Relaxed structures from a DFT study of a regular O atom near the interface of amorphous Al2O3 on amorphous InGa3Zn2O8

They can include metastable forms and reference structures, such as a clean host or a free molecule. Learned potentials proposed many of the starting structures, and made any amorphous part.

A reaction's end (Al52Ga30HIn10O158Zn20, charge +1), relaxed in HSE06:
271
Lattice="11 0 0 0 11 0 0 0 25.3497" pbc="T T T"
O 7.874 9.361 0.202
Ga 8.362 3.956 0.294
O 0.288 9.914 0.267
In 2.537 3.906 0.415
Zn 7.536 0.303 0.651
Zn 3.597 0.696 0.698
O 5.605 7.182 0.659
Ga 9.59 9.095 0.93
Ga 5.535 5.242 0.969
Ga 3.446 7.343 0.996
O 3.683 5.474 1.134
O 8.971 5.516 1.122
O 5.798 3.2 1.201
O 1.526 7.738 1.185
In 0.006 6.207 1.261
O 9.016 2.868 1.619
O 0.358 1.001 1.749
O 2.981 2.315 1.682
Zn 10.964 2.889 1.688
O 3.291 10.116 1.737
Zn 1.441 9.713 1.897
O 8.99 10.551 2.122
O 6.298 0.362 2.168
O 0.775 4.496 2.338
O 9.883 7.806 2.324
Ga 6.055 2.099 2.614
O 5.999 5.535 2.787
Zn 8.312 6.412 2.773
O 3.953 7.822 2.753
Ga 10.283 0.391 3.141
O 7.256 8.013 3.065
Zn 8.728 3.637 3.333
Ga 5.629 7.309 3.347
Ga 2.84 2.031 3.468
Ga 3.859 9.884 3.452
In 7.295 10.02 3.451
O 0.376 9.853 3.594
O 7.287 2.438 3.94
O 4.666 2.549 3.857
Zn 4.789 4.587 3.913
O 0.952 6.742 3.872
Ga 10.714 8.094 3.963
O 2.875 0.362 4.128
Ga 1.28 4.834 4.083
O 10.001 1.862 4.274
O 8.699 5.242 4.302
Zn 2.806 7.149 4.289
O 5.433 9.753 4.374
O 1.771 2.971 4.577
O 3.115 5.23 4.663
O 8.641 10.679 4.93
O 2.969 8.925 5.008
Zn 1.612 10.345 5.12
Ga 8.304 1.513 5.22
O 5.162 7.225 5.16
Ga 5.483 2.457 5.567
O 5.909 4.262 5.619
O 10.03 8.027 5.632
O 0.529 4.712 5.817
Zn 10.694 2.929 5.881
Ga 4.623 8.855 5.964
O 6.644 1.155 6.12
In 7.803 4.992 6.207
Zn 4.801 5.864 6.417
O 8.75 2.861 6.494
In 2.437 3.867 6.527
Zn 10.749 6.345 6.592
O 4.046 2.448 6.736
In 9.108 9.575 6.696
O 0.594 10.306 6.701
O 4.54 10.444 6.982
O 7.091 9.174 7.224
O 0.954 2.485 7.45
Ga 6.308 10.817 7.389
O 9.186 5.729 7.464
O 1.318 7.08 7.488
O 3.62 5.095 7.732
O 6.309 6.009 7.653
Zn 1.498 0.616 7.772
O 4.224 8.049 7.769
Ga 0.857 8.772 7.794
O 8.853 0.264 8.073
Ga 4.44 1.923 8.445
In 8.036 2.218 8.476
O 10.109 8.876 8.479
O 6.121 1.17 8.699
Zn 2.88 6.713 8.689
Ga 3.863 9.784 8.655
In 6.176 7.823 8.774
O 3.148 0.739 8.884
Ga 5.453 4.833 8.946
O 2.047 9.519 8.929
O 7.125 3.991 9.071
Ga 0.367 2.747 9.224
Zn 8.782 5.129 9.232
O 9.642 3.215 9.52
O 4.49 3.303 9.648
O 5.48 9.703 9.617
O 0.259 0.877 9.697
O 1.613 3.962 9.831
Ga 9.599 10.936 9.773
Ga 9.494 7.915 9.915
O 4.864 6.3 9.958
O 7.78 7.309 9.969
O 10.075 6.244 10.35
Zn 1.931 0.057 10.369
Zn 6.29 0.243 10.565
O 8.218 1.001 10.558
O 2.136 6.925 10.638
Ga 3.085 3.356 10.822
O 9.789 9.477 10.986
In 0.751 5.424 11.154
O 2.98 9.817 11.361
O 2.446 1.772 11.535
In 9.13 2.588 11.652
Zn 7.828 6.309 11.738
Ga 4.425 6.369 11.754
Ga 2.205 8.293 11.906
O 10.974 3.541 11.973
O 3.555 4.67 12.039
O 5.329 1.023 12.072
O 8.215 4.454 12.152
O 6.067 6.907 12.409
Zn 3.681 0.169 12.544
O 10.302 1.113 12.832
Ga 1.083 1.573 12.82
Ga 9.853 9.09 12.831
O 3.492 7.462 12.986
O 8.495 7.838 12.963
O 0.634 8.322 12.993
O 0.632 5.64 13.271
Ga 6.194 1.861 13.417
O 1.971 0.097 13.529
Ga 6.735 8.241 13.531
O 8.036 2.115 13.622
O 6 3.67 13.684
Al 0.056 4.055 13.683
Zn 4.127 4.14 13.767
Al 7.829 4.083 13.834
O 6.569 10.03 13.791
O 1.292 2.869 14.079
Al 0.718 7.048 14.264
O 9.725 10.027 14.409
Ga 9.454 0.95 14.572
O 9.556 4.044 14.602
O 7.512 5.597 14.801
Al 3.745 7.49 14.819
O 4.218 5.702 15.023
O 5.532 1.359 15.125
O 5.784 7.611 15.09
O 3.366 9.297 15.082
Al 2.012 10.481 15.149
O 2.099 6.775 15.269
O 10.348 7.283 15.311
Al 6.497 10.845 15.32
O 3.316 3.422 15.5
Al 5.891 5.785 15.618
Al 8.795 6.49 15.721
Al 1.468 2.506 15.847
O 8.095 0.368 15.904
O 10.56 1.904 15.887
Al 2.573 5.111 15.874
Al 9.971 8.997 15.896
O 0.687 9.664 16.049
O 2.319 0.956 16.055
O 0.874 4.274 16.13
O 8.301 8.214 16.089
Al 4.82 2.696 16.169
Al 9.888 3.576 16.388
O 5.857 4.123 16.479
O 5.762 9.807 16.519
Al 6.619 8.216 16.715
Al 4.09 9.368 16.706
O 8.174 2.879 16.94
O 9.044 5.192 16.939
O 4.093 7.659 17
O 6.727 6.377 17.168
Al 7.381 4.412 17.347
Al 8.076 1.221 17.46
O 2.701 5.301 17.614
O 4.398 1.956 17.674
O 2.959 10.198 17.655
O 1.623 2.527 17.808
Al 1.191 9.629 17.779
Al 2.77 1.031 17.923
Al 2.916 6.976 18.107
O 10.393 3.474 18.22
Al 1.235 4.349 18.21
O 1.481 7.969 18.245
O 10.28 9.121 18.153
O 6.639 0.636 18.307
O 6.916 8.536 18.447
O 9.456 0.827 18.492
O 0.976 0.198 18.613
Al 0.02 1.813 18.562
O 0.202 5.762 18.562
Al 9.559 5.08 18.927
Al 7.327 6.822 18.887
Al 10.826 7.456 18.961
O 7.567 4.792 19.073
O 9.063 6.874 19.093
Al 5.239 1.58 19.221
Al 6.48 10.093 19.315
Al 9.566 10.268 19.359
O 3.483 0.948 19.671
O 3.537 6.781 19.737
O 4.871 9.337 19.731
O 1.93 4.256 20.025
O 6.069 6.46 20.121
O 6.09 2.879 20.183
O 8.041 10.078 20.215
O 0.553 1.888 20.276
Al 1.086 0.147 20.488
Al 6.241 4.67 20.526
Al 4.872 7.761 20.544
O 5.782 0.444 20.582
O 2.219 9.742 20.612
O 9.874 4.746 20.656
O 0.257 7.507 20.691
Al 3.895 10.51 20.679
Al 3.002 5.463 20.77
O 10.521 10.345 20.81
Al 1.397 3.05 21.216
O 4.449 4.597 21.348
Al 0.138 5.833 21.52
H 6.995 7.569 21.531
Al 1.81 8.16 21.539
Al 6.688 1.727 21.561
O 6.547 8.413 21.642
O 1.898 6.254 21.896
O 3.718 8.173 21.878
Al 7.774 9.698 21.917
O 8.367 2.39 21.977
O 7.289 4.918 22.032
Al 8.971 4.254 22.1
O 2.77 2.478 22.249
O 1.117 0.406 22.282
O 0.489 3.989 22.378
O 4 10.95 22.486
Al 10.739 10.22 22.625
O 7.052 0.104 22.747
Al 4.228 3.407 22.652
O 9.87 5.997 22.799
O 9.206 9.096 22.76
O 5.717 2.48 22.859
Al 2.578 0.855 23.045
O 0.911 8.836 23.043
O 5.103 6.37 23.385
Al 6.665 5.744 23.477
Al 4.289 7.872 23.492
Al 5.437 10.821 23.543
Al 8.814 1.802 23.597
Al 9.355 7.48 23.562
O 10.086 0.586 23.907
O 9.352 3.635 23.943
O 7.669 7.117 24.005
Al 0.133 3.998 24.065
O 5.477 9.127 24.077
O 4.118 3.505 24.417
O 2.967 8.013 24.633
O 2.178 0.581 24.7
Al 5.771 2.598 24.767
O 6.73 4.592 24.85
Al 1.14 8.404 24.789
O 5.184 0.868 24.924
O 7.594 1.938 24.873
O 0.982 5.19 25.005
O 10.361 7.715 24.993
Al 6.663 8.197 25.039
O 0.61 2.635 25.085
Al 0.481 0.777 25.247
